Relaxed crystal structures

NbN (P63/mmc), relaxed in r2SCAN:
{"group": "P6_3/mmc", "cell": {"a": 2.991, "c": 11.062}, "sites": [["N", "4f", "1/3", "2/3", 0.6283], ["Nb", "2c", "1/3", "2/3", 0.25], ["Nb", "2a", 0, 0, 0]]}

Ti2GaN (P63/mmc), relaxed in PBEsol:
{"group": "P6_3/mmc", "cell": {"a": 2.979, "c": 13.183}, "sites": [["Ti", "4f", "1/3", "2/3", 0.5864], ["Ga", "2c", "1/3", "2/3", 0.25], ["N", "2a", 0, 0, 0]]}

ZrNbN2 (P63/mmc), relaxed in r2SCAN:
{"group": "P6_3/mmc", "cell": {"a": 3.089, "c": 10.956}, "sites": [["N", "4f", "1/3", "2/3", 0.6286], ["Nb", "2c", "1/3", "2/3", 0.25], ["Zr", "2a", 0, 0, 0]]}

Ti2InN (R-3m), relaxed in r2SCAN:
{"group": "R-3m", "cell": {"a": 3.067, "c": 21.131}, "sites": [["Ti", "6c", 0, 0, 0.2805], ["In", "3b", 0, 0, 0.5], ["N", "3a", 0, 0, 0]]}

Ti2InN (P4/nmm), relaxed in r2SCAN:
{"group": "P4/nmm", "origin": 2, "cell": {"a": 3.008, "c": 13.083}, "sites": [["Ti", "2c", 0.25, 0.25, 0.9257], ["Ti", "2c", 0.25, 0.25, 0.2374], ["In", "2c", 0.25, 0.25, 0.604], ["N", "2c", 0.25, 0.25, 0.0841]]}
